Relaxed structures: P63/mmc Mg(10-11) on P21/c La2SiO5(10-1)

4 cells of Mg(10-11) on 1 of La2SiO5(10-1), with [01-1-1] along [010]; the film is strained by +0.5% and −2.5% in the plane and +0.8% along its normal. The learned potential PET-MAD placed the film on the substrate, for up to three pairs of terminations. DFT then relaxed up to 6 Å on each side of the interface, with the rest of the substrate held and the rest of the film rigid, and the same atoms of each slab alone.

The interface (La24Mg40O60Si12), relaxed in r2SCAN+rVV10:
136
Lattice="7.5015 0 0 0 9.6815 0 0 0 43.2" pbc="T T F"
O 0.63 5.784 6.652
O 3.933 2.327 6.927
O 2.765 9.475 7.079
O 5.666 4.455 7.204
O 6.577 9.468 7.306
La 2.704 4.431 7.493
La 0.912 8.067 7.573
Si 6.987 5.23 7.693
Si 3.107 1.221 7.786
La 6.189 2.09 7.969
La 4.736 8.185 7.987
O 2.886 6.65 8.273
O 1.835 1.996 8.388
O 6.573 6.587 8.544
O 0.354 4.16 8.598
O 4.261 0.769 8.905
O 3.221 4.271 9.774
O 7.186 0.875 10.074
O 0.989 8.155 10.072
O 5.615 2.994 10.24
O 4.704 7.979 10.329
La 1.105 2.954 10.584
La 2.807 6.578 10.717
Si 4.332 3.73 10.866
Si 0.565 9.488 10.937
La 6.574 6.623 11.076
La 4.902 0.577 11.208
O 0.968 5.253 11.483
O 1.84 0.545 11.568
O 4.744 5.077 11.698
O 3.47 2.673 11.768
O 6.971 8.917 12.027
O 0.531 2.815 12.964
O 4.032 9.059 13.223
O 2.757 6.654 13.293
O 5.646 1.493 13.428
O 6.553 6.493 13.51
La 2.596 1.499 13.798
La 0.935 5.102 13.911
Si 6.917 2.261 14.044
Si 3.166 8.004 14.131
La 4.686 5.163 14.264
La 6.347 8.767 14.377
O 2.802 3.772 14.665
O 1.895 8.772 14.747
O 6.508 3.611 14.882
O 0.281 1.207 14.952
O 4.281 7.45 15.211
O 3.22 1.348 16.148
O 7.221 7.592 16.407
O 0.994 5.188 16.477
O 5.607 0.027 16.612
O 4.699 5.026 16.695
La 1.155 0.032 16.982
La 2.816 3.636 17.095
Si 4.335 0.794 17.228
Si 0.585 6.538 17.315
La 6.566 3.696 17.448
La 4.905 7.3 17.561
O 0.948 2.306 17.849
O 1.856 7.306 17.931
O 4.744 2.144 18.067
O 3.47 9.422 18.136
O 6.971 5.984 18.395
O 0.531 9.563 19.332
O 4.003 6.143 19.628
O 2.741 3.748 19.673
O 5.662 8.22 19.795
O 6.542 3.572 19.882
La 2.586 8.251 20.187
La 0.929 2.177 20.267
Si 6.917 9.009 20.402
Si 3.131 5.093 20.53
La 4.658 2.267 20.632
La 6.357 5.843 20.775
O 2.801 0.835 21.047
O 1.845 5.842 21.149
O 6.477 0.699 21.194
O 0.273 8.013 21.379
O 4.234 4.539 21.624
O 3.237 8.083 22.522
O 1.018 2.258 22.792
O 7.155 4.612 22.797
O 4.697 2.102 23.047
O 5.628 6.785 22.965
La 2.837 0.687 23.475
La 1.183 6.756 23.458
Si 4.379 7.569 23.592
La 6.63 0.671 23.65
Si 0.533 3.551 23.674
La 4.87 4.329 23.954
O 1.752 4.37 24.349
O 0.985 8.974 24.27
O 4.789 8.955 24.379
O 3.518 6.541 24.533
O 6.947 2.897 24.721
Mg 1.684 4.399 26.405
Mg 0.9 8.955 26.387
Mg 5.195 9.299 26.489
Mg 7.035 2.151 26.631
Mg 3.547 6.731 26.564
Mg 6.637 6.318 26.871
Mg 2.841 1.642 27.005
Mg 4.654 4.009 27.336
Mg 1.463 6.525 28.836
Mg 3.261 8.917 28.847
Mg 5.189 1.601 29.026
Mg 7.13 4.088 28.989
Mg 6.486 8.449 29.222
Mg 0.814 1.17 29.302
Mg 2.629 3.627 29.416
Mg 4.563 6.112 29.408
Mg 3.197 1.292 31.372
Mg 5.073 3.713 31.372
Mg 6.948 6.133 31.372
Mg 1.322 8.554 31.372
Mg 6.324 0.806 31.752
Mg 0.697 3.226 31.752
Mg 2.573 5.647 31.752
Mg 4.448 8.067 31.752
Mg 1.213 0.891 33.808
Mg 3.089 3.312 33.808
Mg 4.964 5.732 33.808
Mg 6.839 8.152 33.808
Mg 4.344 0.403 34.192
Mg 6.22 2.823 34.192
Mg 0.594 5.244 34.192
Mg 2.469 7.664 34.192
Mg 6.729 0.491 36.283
Mg 1.103 2.912 36.283
Mg 2.979 5.332 36.283
Mg 4.854 7.752 36.283
Mg 2.337 0.022 36.597
Mg 4.212 2.442 36.597
Mg 6.088 4.863 36.597
Mg 0.462 7.283 36.597

The strained slab of P63/mmc Mg(10-11) alone (Mg40), relaxed in r2SCAN+rVV10:
40
Lattice="7.5015 0 0 0 9.6815 0 0 0 24" pbc="T T F"
Mg 7.192 2.051 7.018
Mg 1.566 4.471 7.018
Mg 3.441 6.891 7.018
Mg 5.316 9.312 7.018
Mg 2.796 1.6 7.323
Mg 4.671 4.02 7.323
Mg 6.546 6.44 7.323
Mg 0.92 8.861 7.323
Mg 5.181 1.684 9.365
Mg 7.056 4.105 9.365
Mg 1.43 6.525 9.365
Mg 3.305 8.945 9.365
Mg 0.813 1.204 9.768
Mg 2.688 3.625 9.768
Mg 4.564 6.045 9.768
Mg 6.439 8.466 9.768
Mg 3.197 1.29 11.81
Mg 5.072 3.71 11.81
Mg 6.948 6.13 11.81
Mg 1.321 8.551 11.81
Mg 6.323 0.803 12.189
Mg 0.697 3.224 12.189
Mg 2.572 5.644 12.189
Mg 4.448 8.064 12.189
Mg 1.213 0.888 14.246
Mg 3.088 3.309 14.246
Mg 4.963 5.729 14.246
Mg 6.839 8.15 14.246
Mg 4.344 0.4 14.63
Mg 6.219 2.821 14.63
Mg 0.593 5.241 14.63
Mg 2.468 7.661 14.63
Mg 6.729 0.488 16.721
Mg 1.103 2.909 16.721
Mg 2.978 5.329 16.721
Mg 4.854 7.75 16.721
Mg 2.336 0.019 17.034
Mg 4.212 2.44 17.034
Mg 6.087 4.86 17.034
Mg 0.461 7.281 17.034
